Relaxed structures from a DFT study of an O vacancy near the interface of amorphous Al2O3 on monolayer WSe2

They can include metastable forms and reference structures, such as a clean host or a free molecule. Learned potentials proposed many of the starting structures, and made any amorphous part.

A reaction's end (Al64H9O99Se32W16, charge +1), relaxed in r2SCAN+rVV10:
220
Lattice="13.1978 0 0 0 11.4296 0 0 0 19.3007" pbc="T T T"
Se 3.685 6.538 1.549
Se 5.342 9.42 1.548
Se 0.405 0.823 1.629
Se 3.684 0.843 1.575
Se 7.001 0.854 1.575
Se 10.304 0.857 1.605
Se 2.029 3.693 1.587
Se 5.342 3.693 1.576
Se 8.646 3.712 1.602
Se 0.371 6.554 1.592
Se 6.999 6.551 1.563
Se 10.291 6.579 1.621
Se 2.033 9.414 1.57
Se 8.655 9.427 1.572
Se 11.937 9.428 1.589
Se 11.932 3.73 1.654
W 3.689 2.748 3.249
W 2.042 5.603 3.24
W 5.339 5.606 3.231
W 3.696 8.444 3.21
W 0.388 8.459 3.247
W 6.988 8.465 3.217
W 5.342 11.322 3.231
W 0.402 2.748 3.282
W 6.992 2.753 3.253
W 10.283 2.756 3.282
W 8.635 5.616 3.264
W 11.936 5.626 3.295
W 10.292 8.481 3.264
W 2.059 11.31 3.26
W 8.641 11.327 3.25
W 11.946 11.318 3.276
Se 0.413 0.837 4.926
Se 3.707 0.844 4.917
Se 6.983 0.844 4.909
Se 10.284 0.845 4.933
Se 2.055 3.712 4.929
Se 5.338 3.708 4.912
Se 8.625 3.71 4.937
Se 0.409 6.56 4.926
Se 3.693 6.552 4.892
Se 6.973 6.576 4.901
Se 10.274 6.584 4.939
Se 2.065 9.381 4.892
Se 5.329 9.406 4.877
Se 8.62 9.414 4.895
Se 11.948 9.415 4.931
Se 11.942 3.705 4.955
H 1.623 8.142 7.061
H 1.719 11.403 7.156
H 9.506 6.071 7.39
H 7.368 8.375 7.654
O 6.936 9.247 7.746
O 12.222 0.815 7.791
O 1.485 10.754 7.833
O 9.659 10.448 7.852
O 1.416 2.31 7.971
O 9.569 5.353 8.033
O 1.484 7.865 7.982
O 12.194 6.314 8.145
O 4.296 7.466 8.101
Al 10.455 0.663 8.214
O 6.97 6.027 8.157
O 7.157 3.271 8.309
O 12.193 9.173 8.277
O 6.865 0.501 8.365
O 4.383 1.917 8.383
Al 7.971 10.582 8.439
Al 12.985 2.306 8.543
O 4.462 4.722 8.527
Al 5.296 8.899 8.511
O 11.724 3.489 8.616
O 4.324 10.349 8.562
Al 12.998 10.783 8.627
Al 5.451 3.297 8.704
Al 13.019 7.663 8.678
Al 8.016 4.819 8.817
Al 11.201 5.127 8.814
Al 5.455 6.272 8.881
Al 5.188 0.43 8.977
Al 8.223 1.976 8.984
Al 2.812 7.362 9.042
Al 2.685 2.034 9.069
Al 10.644 9.561 9.051
H 10.257 3.223 9.275
Al 2.473 10.335 9.345
O 9.342 3.445 9.625
O 11.387 11.09 9.726
O 2.38 5.876 9.835
O 6.006 8.011 9.818
O 9.897 8.275 9.892
O 2.774 0.508 10.024
O 0.764 10.12 10.004
Al 3.678 4.626 10.199
O 2.989 8.727 10.193
O 8.327 10.408 10.161
O 0.011 1.754 10.269
O 2.561 3.2 10.432
O 0.199 7.472 10.434
O 5.366 3.365 10.524
O 7.768 1.646 10.648
O 7.717 4.932 10.637
O 10.719 5.527 10.576
O 5.017 5.899 10.642
O 5.19 0.592 10.716
Al 1.083 6.009 11.103
Al 12.007 0.74 11.206
O 0.158 4.469 11.247
Al 8.612 8.928 11.174
Al 9.326 4.415 11.283
Al 10.797 7.275 11.285
Al 0.065 9.258 11.403
Al 8.609 0.248 11.497
Al 1.013 2.791 11.524
Al 5.834 7.627 11.498
Al 6.21 1.769 11.593
Al 6.116 4.705 11.588
Al 3.602 0.597 11.661
O 10.287 0.929 11.709
O 11.561 8.851 11.768
O 9.167 7.407 11.96
Al 3.091 8.684 11.998
O 6.979 8.881 12.058
O 10.562 3.478 12.155
Al 11.854 4.698 12.202
O 12.726 10.849 12.265
O 3.702 10.359 12.414
O 1.954 1.017 12.546
O 2.098 6.21 12.469
O 1.406 8.877 12.543
O 9.166 10.07 12.499
O 7.125 0.394 12.618
O 6.537 6.319 12.625
O 11.748 6.45 12.64
O 4.464 7.772 12.621
O 12.621 1.846 12.689
O 6.696 3.267 12.658
O 4.417 1.862 12.789
O 4.601 4.751 13.02
O 1.884 3.461 13.072
O 8.834 5.078 13.109
Al 10.907 9.99 13.118
Al 8.189 6.724 13.172
Al 10.669 1.912 13.262
Al 0.405 0.511 13.507
Al 7.404 9.633 13.65
Al 2.718 5.118 13.706
O 8.824 2.19 13.781
Al 5.096 6.449 13.804
Al 2.839 1.953 13.904
Al 5.301 3.206 13.931
Al 8.054 3.759 13.937
O 12.328 4.289 13.85
O 10.897 0.068 14.091
Al 4.045 10.376 14.148
Al 7.619 0.981 14.193
Al 11.893 7.061 14.286
Al 1.274 8.971 14.291
Al 0.587 3.55 14.402
O 7.988 8.007 14.365
O 11.048 8.673 14.402
O 5.675 9.937 14.639
O 0.589 10.549 14.72
O 3.657 6.198 14.822
O 2.976 9.096 14.843
O 8.032 10.837 14.82
O 3.431 0.455 14.876
O 1.053 1.862 14.871
O 6.642 4.314 14.87
O 0.301 7.641 14.937
O 6.243 1.804 14.953
O 11.073 2.322 15.006
O 3.767 3.186 14.956
O 1.518 4.912 15.05
Al 11.308 4.061 15.341
O 11.178 5.941 15.468
O 5.939 6.943 15.452
Al 10.744 0.652 15.774
O 9.473 4.172 15.897
Al 7.658 7.626 16.111
O 12.902 3.618 16.247
Al 10.658 8.944 16.152
Al 4.486 6.428 16.341
O 9.036 1.201 16.4
Al 5.862 10.134 16.429
O 12.358 0.541 16.569
Al 6.708 4.698 16.581
O 9.504 7.702 16.553
O 10.032 10.481 16.589
Al 0.298 10.581 16.555
Al 8.336 10.897 16.574
Al 3.316 0.516 16.655
Al 6.179 1.757 16.729
Al 0.412 1.872 16.69
Al 3.715 3.47 16.718
Al 0.991 4.818 16.721
Al 9.744 5.93 16.676
Al 3.127 8.956 16.665
Al 0.286 7.809 16.769
O 7.276 9.202 16.846
O 7.861 5.971 16.901
O 12.255 9.073 16.895
Al 9.052 2.821 17.019
O 4.929 4.792 16.994
O 1.444 9.17 17.002
O 4.165 10.38 16.97
O 6.692 0.141 17.104
O 1.616 0.498 17.097
O 4.429 1.867 17.175
O 7.242 3.105 17.276
O 2.107 3.587 17.337
O 3.841 7.599 17.364
O 0.48 6.272 17.474
O 10.608 5.449 18.132
O 10.325 2.858 18.213
H 11.509 5.789 18.208
O 12.911 2.222 18.415
H 11.911 2.401 18.367
H 10.516 3.818 18.389
H 0.116 2.923 18.945

A reaction's end (Al64H9O99Se32W16, charge +1), relaxed in r2SCAN+rVV10:
220
Lattice="13.1978 0 0 0 11.4296 0 0 0 19.3007" pbc="T T T"
Se 4.252 1.083 1.523
Se 7.568 1.087 1.531
Se 2.599 3.927 1.538
Se 5.909 3.927 1.535
Se 4.262 6.769 1.504
Se 7.573 6.779 1.525
Se 2.599 9.652 1.512
Se 5.912 9.65 1.498
Se 9.217 9.653 1.534
Se 12.497 9.665 1.547
Se 0.965 1.07 1.572
Se 10.853 1.079 1.577
Se 9.198 3.948 1.58
Se 12.494 3.964 1.604
Se 0.947 6.791 1.551
Se 10.857 6.807 1.574
W 2.621 0.122 3.2
W 5.905 0.127 3.179
W 9.196 0.121 3.215
W 12.509 0.127 3.234
W 0.968 2.983 3.234
W 4.253 2.982 3.204
W 7.549 2.981 3.218
W 10.842 2.985 3.241
W 2.624 5.83 3.195
W 5.911 5.838 3.192
W 9.205 5.849 3.232
W 12.497 5.856 3.245
W 0.958 8.709 3.197
W 4.262 8.682 3.156
W 7.553 8.692 3.178
W 10.857 8.706 3.225
Se 4.269 6.793 4.846
Se 2.637 9.632 4.835
Se 5.889 9.645 4.821
Se 0.977 1.072 4.885
Se 4.268 1.073 4.864
Se 7.538 1.068 4.873
Se 10.835 1.073 4.896
Se 2.619 3.938 4.888
Se 5.896 3.941 4.874
Se 9.186 3.933 4.897
Se 12.507 3.935 4.907
Se 0.982 6.8 4.851
Se 7.54 6.806 4.87
Se 10.848 6.81 4.909
Se 9.179 9.637 4.864
Se 12.515 9.652 4.888
H 1.227 7.354 7.036
H 1.82 10.712 6.974
H 9.521 6.063 7.402
O 12.413 0.503 7.691
H 7.288 8.356 7.806
O 6.861 9.238 7.83
O 1.504 10.362 7.815
O 9.38 5.279 7.938
O 9.599 10.667 7.915
O 1.41 2.318 7.955
O 1.139 7.476 8.003
H 9.19 1.52 8.114
O 4.093 7.458 8.13
Al 10.713 0.832 8.233
O 6.784 6.098 8.182
O 6.965 3.357 8.317
O 6.805 0.566 8.392
O 4.289 1.889 8.411
O 11.387 2.74 8.417
O 11.977 5.717 8.402
O 11.982 8.911 8.364
Al 7.886 10.631 8.446
Al 13.022 2.053 8.498
Al 5.172 8.861 8.53
Al 12.987 10.437 8.505
O 4.281 4.717 8.573
O 4.258 10.335 8.608
Al 5.282 3.308 8.742
Al 12.667 7.238 8.729
Al 7.849 4.904 8.844
Al 10.765 4.505 8.887
Al 5.264 6.269 8.929
Al 5.128 0.42 8.998
Al 2.577 7.28 9.035
Al 2.611 1.992 9.108
Al 8.049 2.203 9.099
Al 10.485 9.609 9.088
Al 2.403 10.257 9.392
O 9.194 3.573 9.569
O 11.31 11.133 9.689
O 2.217 5.82 9.916
O 5.822 7.971 9.851
O 9.691 8.286 9.863
O 2.646 0.449 10.033
O 0.648 10.034 10.002
O 2.819 8.641 10.194
O 8.206 10.426 10.173
O 13.148 1.707 10.274
Al 3.521 4.601 10.265
O 2.445 3.144 10.478
O 13.144 7.339 10.471
O 5.221 3.342 10.558
O 5.071 0.579 10.735
O 7.675 1.675 10.701
O 7.516 4.965 10.68
O 10.526 5.412 10.66
O 4.85 5.873 10.692
Al 11.917 0.689 11.198
Al 0.89 5.923 11.153
Al 8.444 8.903 11.164
Al 9.119 4.341 11.294
O 13.173 4.38 11.275
Al 10.63 7.199 11.275
Al 13.092 9.178 11.381
Al 8.473 0.221 11.53
Al 0.878 2.743 11.538
Al 5.662 7.579 11.53
Al 6.067 1.762 11.635
Al 5.958 4.68 11.642
Al 3.471 0.551 11.677
O 10.169 0.852 11.693
O 11.372 8.815 11.731
O 9 7.378 11.948
Al 2.917 8.614 12.003
O 6.811 8.85 12.055
O 10.364 3.39 12.182
Al 11.638 4.645 12.192
O 12.597 10.781 12.256
O 3.539 10.296 12.406
O 1.906 6.144 12.52
O 1.23 8.795 12.537
O 8.989 10.026 12.517
O 6.973 0.368 12.619
O 1.819 0.959 12.562
O 12.482 1.78 12.687
O 6.547 3.238 12.697
O 6.365 6.291 12.677
O 11.58 6.404 12.657
O 4.289 7.726 12.655
O 4.273 1.816 12.81
O 1.733 3.403 13.094
O 4.436 4.71 13.054
O 8.677 5.045 13.141
Al 10.739 9.929 13.107
Al 8.035 6.684 13.167
Al 10.512 1.842 13.256
Al 0.267 0.442 13.505
Al 2.553 5.057 13.742
Al 7.246 9.583 13.65
O 8.665 2.131 13.797
O 12.152 4.227 13.846
Al 4.923 6.409 13.841
Al 2.694 1.902 13.915
Al 5.164 3.17 13.964
O 10.732 0.004 14.082
Al 7.981 3.74 14.065
Al 3.87 10.309 14.148
Al 7.449 0.94 14.206
Al 11.719 6.991 14.299
Al 1.098 8.891 14.287
Al 0.415 3.487 14.399
O 7.815 7.959 14.37
O 10.882 8.61 14.396
O 5.499 9.878 14.643
O 0.425 10.474 14.72
O 7.847 10.788 14.826
O 3.269 0.394 14.881
O 0.884 1.8 14.878
O 6.482 4.262 14.91
O 3.484 6.143 14.859
O 2.796 9.033 14.852
O 6.075 1.751 14.978
O 10.907 2.252 15.01
O 3.609 3.137 14.977
O 0.126 7.568 14.954
O 1.342 4.841 15.075
Al 11.14 3.988 15.329
O 10.987 5.86 15.475
O 5.759 6.903 15.492
Al 10.568 0.581 15.766
O 9.232 4.089 15.812
Al 7.474 7.573 16.113
Al 10.483 8.885 16.143
O 12.719 3.548 16.261
O 8.857 1.133 16.397
Al 4.308 6.373 16.378
Al 5.686 10.078 16.431
O 9.326 7.646 16.542
O 12.18 0.459 16.558
Al 6.527 4.639 16.618
O 9.854 10.418 16.582
Al 0.125 10.506 16.552
Al 8.156 10.834 16.579
Al 3.141 0.453 16.657
Al 5.998 1.695 16.748
Al 0.226 1.791 16.681
Al 3.535 3.414 16.74
Al 0.804 4.747 16.742
Al 9.55 5.879 16.663
Al 2.946 8.895 16.675
Al 0.106 7.739 16.785
O 7.686 5.914 16.915
O 12.074 9.004 16.897
O 7.103 9.149 16.854
Al 8.863 2.752 16.996
O 4.752 4.736 17.031
O 1.263 9.1 17.023
O 3.989 10.317 16.978
O 6.514 0.08 17.122
O 1.44 0.426 17.094
O 4.247 1.806 17.19
O 7.068 3.042 17.302
O 1.931 3.535 17.369
O 3.645 7.539 17.394
O 0.267 6.197 17.49
O 10.172 2.81 18.142
O 10.397 5.387 18.124
H 11.311 5.701 18.165
H 11.722 2.291 18.334
H 10.355 3.769 18.333
O 12.717 2.103 18.414
H 13.091 2.839 18.921

A reaction's end (Al64H9O99Se32W16, charge +1), relaxed in r2SCAN+rVV10:
220
Lattice="13.1978 0 0 0 11.4296 0 0 0 19.3007" pbc="T T T"
Se 4.391 1.381 1.508
Se 7.701 1.39 1.5
Se 2.742 4.224 1.514
Se 6.048 4.225 1.512
Se 1.1 7.093 1.516
Se 4.405 7.076 1.485
Se 7.708 7.074 1.485
Se 11.001 7.094 1.51
Se 2.748 9.955 1.496
Se 6.044 9.953 1.471
Se 9.354 9.961 1.504
Se 12.657 9.975 1.505
Se 1.116 1.363 1.562
Se 10.997 1.372 1.579
Se 9.332 4.239 1.557
Se 12.643 4.242 1.553
W 4.405 8.988 3.144
W 7.679 8.982 3.139
W 2.767 0.415 3.193
W 6.05 0.427 3.158
W 9.323 0.443 3.189
W 12.657 0.418 3.22
W 1.109 3.282 3.211
W 4.395 3.283 3.184
W 7.686 3.276 3.197
W 10.989 3.295 3.214
W 2.768 6.13 3.169
W 6.055 6.137 3.166
W 12.639 6.148 3.192
W 9.349 6.152 3.187
W 1.105 9.011 3.17
W 11.024 8.991 3.164
Se 4.415 1.374 4.848
Se 1.117 7.095 4.812
Se 4.414 7.094 4.824
Se 7.688 7.102 4.837
Se 2.773 9.928 4.835
Se 6.042 9.95 4.806
Se 9.339 9.929 4.763
Se 1.12 1.37 4.872
Se 7.668 1.372 4.86
Se 10.97 1.388 4.874
Se 2.76 4.24 4.865
Se 6.037 4.244 4.853
Se 9.328 4.245 4.865
Se 12.653 4.247 4.875
Se 10.997 7.105 4.859
Se 12.653 9.934 4.857
H 9.442 9.868 6.871
H 1.169 7.55 7.033
H 1.494 11.158 7.122
H 9.359 6.208 7.491
Al 10.61 1.623 7.736
O 12.167 0.697 7.797
O 6.626 8.863 7.827
O 9.248 10.003 7.821
O 1.246 10.572 7.846
H 6.971 7.934 7.879
O 1.382 2.271 7.991
O 9.294 5.393 7.994
O 1.079 7.619 8.004
O 3.956 7.257 8.129
O 6.679 6.011 8.225
O 6.529 0.118 8.266
O 11.525 3.125 8.255
O 7.026 3.221 8.288
O 11.902 5.915 8.32
O 11.873 8.976 8.266
O 4.24 1.75 8.402
Al 7.606 10.259 8.483
Al 12.991 2.141 8.566
O 4.243 4.501 8.563
Al 4.947 8.694 8.551
O 4.017 10.164 8.572
Al 12.739 10.571 8.633
Al 5.321 3.119 8.734
Al 12.601 7.394 8.712
Al 10.766 4.72 8.883
Al 7.794 4.829 8.85
Al 4.951 0.217 8.98
Al 8.331 2.162 8.968
Al 5.137 6.103 8.95
Al 2.449 7.216 9.041
Al 2.588 1.898 9.124
Al 10.391 9.533 9.151
Al 2.236 10.192 9.36
O 9.26 3.609 9.541
O 2.049 5.719 9.821
O 11.314 10.884 9.819
O 5.594 7.847 9.912
O 2.605 0.36 10.049
O 9.808 8.134 9.98
O 0.558 9.948 10.008
O 8.302 10.223 10.123
Al 3.343 4.528 10.171
O 2.713 8.551 10.2
O 13.053 1.656 10.285
O 7.748 1.479 10.473
O 2.407 3.042 10.498
O 5.365 3.102 10.517
O 13.05 7.306 10.48
O 5.042 0.429 10.725
O 7.491 4.872 10.679
O 10.563 5.382 10.682
O 4.713 5.639 10.677
Al 0.794 5.862 11.143
Al 11.852 0.576 11.195
Al 8.539 8.765 11.233
Al 9.134 4.323 11.282
O 13.138 4.287 11.283
Al 10.712 7.13 11.342
Al 8.522 0.104 11.443
Al 6.169 1.647 11.435
Al 13.057 9.142 11.432
Al 0.816 2.624 11.597
Al 5.888 4.537 11.595
Al 5.658 7.561 11.592
Al 3.45 0.461 11.688
O 10.149 0.791 11.732
O 11.398 8.715 11.907
O 9.055 7.257 12.038
Al 2.881 8.521 11.999
O 6.86 8.769 12.054
O 10.333 3.325 12.179
Al 11.632 4.544 12.235
O 12.589 10.731 12.292
O 3.508 10.202 12.415
O 7.03 0.327 12.505
O 1.905 6.039 12.451
O 9.014 9.941 12.536
O 1.757 0.883 12.564
O 6.541 3.092 12.648
O 6.342 6.208 12.635
O 1.205 8.711 12.565
O 12.458 1.723 12.702
O 11.636 6.298 12.708
O 4.263 7.636 12.666
O 4.179 1.721 12.826
O 4.446 4.58 13.043
O 1.686 3.324 13.117
O 8.643 4.934 13.141
Al 8.011 6.569 13.189
Al 10.741 9.84 13.197
Al 10.504 1.78 13.284
Al 0.22 0.372 13.537
Al 2.51 4.967 13.719
Al 7.274 9.466 13.678
O 8.656 2.05 13.839
Al 4.911 6.271 13.821
Al 2.644 1.804 13.926
Al 5.1 3.011 13.91
Al 7.846 3.598 13.908
O 12.116 4.121 13.884
Al 7.419 0.848 14.126
O 10.75 11.362 14.125
Al 3.854 10.217 14.15
Al 11.729 6.923 14.345
Al 1.085 8.829 14.313
Al 0.386 3.406 14.439
O 7.806 7.853 14.389
O 10.869 8.524 14.479
O 5.5 9.797 14.624
O 3.467 6.035 14.828
O 0.404 10.403 14.761
O 7.843 10.729 14.805
O 3.233 0.29 14.89
O 6.047 1.632 14.928
O 0.859 1.717 14.906
O 6.46 4.147 14.871
O 2.787 8.947 14.868
O 10.899 2.175 15.045
O 3.576 3.036 14.976
O 0.134 7.506 14.997
O 1.313 4.782 15.076
Al 11.122 3.918 15.384
O 11.02 5.805 15.531
O 5.754 6.777 15.471
Al 10.571 0.51 15.807
O 9.331 4.046 15.975
Al 7.475 7.472 16.139
Al 10.48 8.785 16.218
O 12.72 3.477 16.291
Al 4.292 6.269 16.351
Al 5.684 9.999 16.416
O 8.886 1.054 16.471
O 12.176 0.389 16.619
Al 6.522 4.551 16.575
O 9.31 7.555 16.602
O 9.842 10.328 16.592
Al 0.121 10.434 16.596
Al 8.156 10.777 16.569
Al 3.134 0.363 16.664
Al 5.995 1.613 16.706
Al 0.226 1.724 16.721
Al 3.529 3.321 16.731
Al 9.573 5.788 16.73
Al 2.944 8.808 16.684
Al 0.807 4.681 16.755
Al 0.115 7.669 16.826
O 7.092 9.065 16.837
O 7.673 5.82 16.931
Al 8.872 2.683 17.049
O 4.745 4.639 17.008
O 12.075 8.925 16.967
O 3.993 10.228 16.981
O 6.51 0.003 17.098
O 1.439 0.358 17.131
O 1.27 9.034 17.061
O 4.249 1.715 17.176
O 7.057 2.955 17.268
O 1.928 3.455 17.372
O 3.636 7.434 17.375
O 0.295 6.127 17.531
O 10.449 5.374 18.209
H 11.369 5.672 18.203
O 10.139 2.757 18.255
O 12.704 2.083 18.447
H 11.703 2.256 18.363
H 10.344 3.719 18.402
H 13.068 2.854 18.909

A reaction's end (Al64H9O99Se32W16, charge +1), relaxed in HSE06+D3(BJ):
220
Lattice="13.1978 0 0 0 11.4296 0 0 0 19.3007" pbc="T T T"
Se 4.196 6.76 1.546
Se 5.847 9.641 1.544
Se 0.897 1.059 1.611
Se 4.189 1.073 1.565
Se 7.503 1.075 1.576
Se 10.789 1.069 1.617
Se 2.534 3.915 1.579
Se 5.845 3.916 1.577
Se 9.135 3.935 1.617
Se 12.43 3.947 1.64
Se 0.88 6.779 1.592
Se 7.507 6.768 1.568
Se 10.79 6.796 1.615
Se 2.534 9.643 1.557
Se 9.152 9.643 1.579
Se 12.43 9.655 1.59
W 2.555 0.116 3.227
W 5.84 0.116 3.21
W 9.132 0.111 3.246
W 4.189 2.972 3.231
W 7.486 2.97 3.246
W 2.557 5.82 3.221
W 5.845 5.828 3.22
W 0.891 8.698 3.225
W 4.197 8.672 3.187
W 7.488 8.682 3.209
W 12.444 0.117 3.263
W 0.902 2.972 3.259
W 10.779 2.973 3.268
W 9.139 5.836 3.258
W 12.432 5.843 3.271
W 10.791 8.696 3.255
Se 2.569 9.626 4.846
Se 5.824 9.634 4.84
Se 0.913 1.063 4.897
Se 4.202 1.064 4.878
Se 7.474 1.059 4.888
Se 10.773 1.063 4.912
Se 2.554 3.929 4.9
Se 5.832 3.93 4.886
Se 9.122 3.921 4.909
Se 12.443 3.924 4.917
Se 0.917 6.789 4.864
Se 4.202 6.782 4.86
Se 7.474 6.795 4.883
Se 10.782 6.798 4.919
Se 9.114 9.628 4.88
Se 12.45 9.642 4.901
H 1.219 7.291 7.047
H 1.848 10.563 6.955
H 9.528 6.045 7.396
O 12.427 0.497 7.706
H 7.295 8.376 7.808
O 6.867 9.25 7.847
O 1.517 10.338 7.829
O 9.387 5.271 7.941
O 9.614 10.668 7.923
O 1.414 2.321 7.969
O 1.144 7.453 8.004
H 9.202 1.51 8.132
O 4.103 7.456 8.133
Al 10.731 0.83 8.246
O 6.792 6.086 8.192
O 6.982 3.351 8.322
O 6.813 0.56 8.402
O 4.303 1.89 8.412
O 11.399 2.733 8.425
O 11.978 5.724 8.406
O 11.997 8.914 8.38
Al 13.032 2.047 8.51
Al 5.177 8.86 8.536
Al 13.004 10.432 8.51
Al 7.903 10.639 8.46
O 4.296 4.709 8.572
O 4.27 10.334 8.615
Al 5.299 3.305 8.747
Al 12.675 7.236 8.741
Al 7.859 4.899 8.848
Al 10.775 4.508 8.889
Al 5.274 6.266 8.931
Al 5.135 0.42 8.999
Al 2.586 7.282 9.035
Al 2.625 1.996 9.106
Al 8.069 2.21 9.108
Al 10.502 9.62 9.099
Al 2.417 10.259 9.397
O 9.211 3.579 9.574
O 11.319 11.143 9.7
O 5.822 7.963 9.849
O 2.23 5.822 9.912
O 9.726 8.294 9.88
O 2.665 0.453 10.027
O 0.662 10.048 10.01
O 2.828 8.643 10.19
O 8.244 10.426 10.178
O 13.16 1.714 10.282
Al 3.529 4.604 10.254
O 2.461 3.149 10.472
O 13.158 7.336 10.476
O 5.245 3.332 10.555
O 5.083 0.579 10.734
O 7.697 1.668 10.699
O 7.531 4.958 10.677
O 10.546 5.419 10.663
O 4.859 5.861 10.684
Al 11.932 0.697 11.205
Al 0.91 5.924 11.155
Al 8.486 8.908 11.171
Al 9.142 4.359 11.29
O 13.19 4.385 11.281
Al 10.658 7.205 11.285
Al 13.111 9.19 11.383
Al 8.501 0.224 11.53
Al 0.895 2.748 11.535
Al 5.686 7.589 11.525
Al 6.088 1.755 11.618
Al 5.965 4.68 11.624
Al 3.485 0.56 11.67
O 10.188 0.864 11.698
O 11.4 8.818 11.745
O 9.027 7.379 11.949
Al 2.937 8.623 11.997
O 6.845 8.849 12.041
O 10.376 3.402 12.183
Al 11.655 4.647 12.196
O 12.613 10.789 12.255
O 3.552 10.305 12.393
O 1.834 0.971 12.547
O 1.934 6.136 12.509
O 1.251 8.799 12.527
O 9.017 10.033 12.518
O 6.997 0.371 12.606
O 4.31 7.732 12.636
O 12.497 1.785 12.684
O 6.563 3.233 12.677
O 6.379 6.295 12.655
O 11.597 6.404 12.661
O 4.287 1.82 12.799
O 4.463 4.705 13.034
O 1.749 3.404 13.085
O 8.676 5.045 13.122
Al 10.765 9.939 13.109
Al 8.044 6.688 13.15
Al 10.533 1.854 13.254
Al 0.286 0.456 13.495
Al 7.27 9.586 13.635
Al 2.571 5.053 13.731
O 8.679 2.137 13.792
O 12.166 4.223 13.844
Al 4.94 6.402 13.815
Al 2.705 1.911 13.897
Al 5.168 3.165 13.941
Al 7.939 3.72 13.972
O 10.753 0.013 14.074
Al 3.889 10.323 14.13
Al 7.466 0.942 14.191
Al 11.738 7.004 14.295
O 7.834 7.964 14.349
Al 1.119 8.907 14.273
Al 0.431 3.49 14.392
O 10.906 8.621 14.392
O 5.519 9.896 14.612
O 0.449 10.488 14.7
O 3.51 6.135 14.837
O 2.819 9.045 14.822
O 7.864 10.794 14.809
O 3.283 0.405 14.856
O 0.898 1.803 14.861
O 6.499 4.257 14.877
O 0.147 7.587 14.931
O 6.093 1.756 14.951
O 10.925 2.257 15.008
O 3.624 3.142 14.956
O 1.359 4.845 15.053
Al 11.158 3.998 15.328
O 11.027 5.874 15.474
O 5.785 6.898 15.452
Al 10.585 0.583 15.752
O 9.302 4.111 15.85
Al 7.502 7.578 16.088
Al 10.508 8.888 16.135
O 12.757 3.548 16.247
Al 4.344 6.377 16.347
O 8.886 1.136 16.389
Al 5.712 10.094 16.394
O 12.199 0.455 16.539
O 9.349 7.648 16.523
Al 0.15 10.512 16.526
Al 3.16 0.469 16.628
Al 6.563 4.643 16.578
Al 2.976 8.907 16.64
O 9.871 10.419 16.566
Al 8.178 10.841 16.556
Al 6.026 1.706 16.719
Al 0.227 1.788 16.659
Al 3.571 3.429 16.716
Al 0.84 4.758 16.723
Al 9.58 5.878 16.657
Al 0.134 7.75 16.757
O 7.119 9.157 16.821
O 7.708 5.924 16.881
O 12.104 9.012 16.882
O 4.013 10.333 16.937
Al 8.899 2.76 16.981
O 4.792 4.744 16.999
O 1.292 9.11 16.984
O 6.538 0.09 17.093
O 1.459 0.443 17.07
O 4.274 1.816 17.16
O 7.097 3.047 17.265
O 3.69 7.558 17.347
O 1.986 3.585 17.362
O 0.315 6.215 17.459
O 10.402 5.409 18.136
O 10.172 2.814 18.167
H 11.308 5.727 18.194
H 11.729 2.301 18.331
O 12.719 2.109 18.397
H 10.346 3.77 18.35
H 13.1 2.82 18.924
